Relaxed point defects in Ti2ZnN (Cmcm)

Each is one defect in a periodic cell, named by the atoms that it adds and removes. Nearby atoms may have rearranged, and its site needn't be the most stable one. Unless it was free, the lattice is the bulk crystal's, which may come from another functional.

One interstitial Br atom (BrN18Ti36Zn18), relaxed in r2SCAN with the lattice free:
73
Lattice="9.0655 0 0 -13.5982 -8.1383 -0.0512 0 -0.0801 -12.528" pbc="T T T"
Ti -10.579 -6.413 -11.453
Ti -4.53 -6.413 -11.453
N -6.031 -5.001 -11.462
N -0.013 -5.001 -11.462
Ti -4.521 -3.554 -11.478
Ti -1.523 -3.554 -11.478
Ti 1.511 -3.573 -11.501
Zn 1.511 -0.661 -11.475
Zn 4.62 -0.691 -11.452
Zn 7.467 -0.691 -11.452
Ti -7.555 -6.402 -11.42
N -3.022 -5.001 -11.446
Ti -0.012 -1.966 -9.692
Ti 3.034 -1.966 -9.692
Ti -6.045 -4.751 -9.378
Ti -3.022 -4.75 -9.354
Ti 0.001 -4.751 -9.378
N -4.524 -3.305 -9.4
N -1.519 -3.305 -9.4
N 1.511 -3.319 -9.441
Ti -3.022 -1.887 -9.444
Zn -12.088 -7.56 -9.304
Zn -9.155 -7.545 -9.347
Zn -5.955 -7.545 -9.347
Zn 0.368 -0.866 -7.466
Zn 2.653 -0.866 -7.466
Ti -7.555 -6.201 -7.341
Ti -4.577 -6.231 -7.263
Ti -1.467 -6.231 -7.264
N -6.046 -4.799 -7.279
N -3.022 -4.836 -7.257
N 0.002 -4.799 -7.279
Ti -4.555 -3.369 -7.291
Ti -1.489 -3.369 -7.291
Ti 1.511 -3.354 -7.312
Zn 4.881 -0.588 -7.178
Zn 7.205 -0.588 -7.178
Zn -8.854 -7.396 -5.167
Zn -6.256 -7.396 -5.167
Ti -6.05 -4.634 -5.185
Ti -3.022 -4.587 -5.188
Ti 0.006 -4.634 -5.185
N -4.54 -3.195 -5.172
N -1.504 -3.195 -5.172
N 1.511 -3.191 -5.172
Br -12.087 -7.352 -5.11
Ti -0.018 -1.796 -5.032
Ti 3.039 -1.796 -5.032
Ti 6.044 -1.787 -5
Ti -7.555 -6.261 -3.054
Ti -4.563 -6.275 -3.102
Ti -1.48 -6.275 -3.102
N -6.044 -4.85 -3.096
N -3.022 -4.862 -3.106
N 0 -4.85 -3.096
Ti -4.536 -3.416 -3.072
Ti -1.507 -3.416 -3.072
Ti 1.511 -3.417 -3.07
Zn 4.512 -0.604 -3.033
Zn 7.576 -0.604 -3.033
Zn 1.511 -0.742 -2.879
Zn -12.087 -7.414 -1.037
Zn -9.044 -7.444 -1.024
Zn -6.066 -7.443 -1.024
Ti -6.046 -4.69 -1.013
Ti -3.022 -4.687 -1.017
Ti 0.003 -4.69 -1.013
N -4.531 -3.246 -1.004
N -1.513 -3.246 -1.004
N 1.511 -3.238 -1
Ti 6.044 -1.809 -1.014
Ti -0.018 -1.818 -0.919
Ti 3.04 -1.818 -0.919
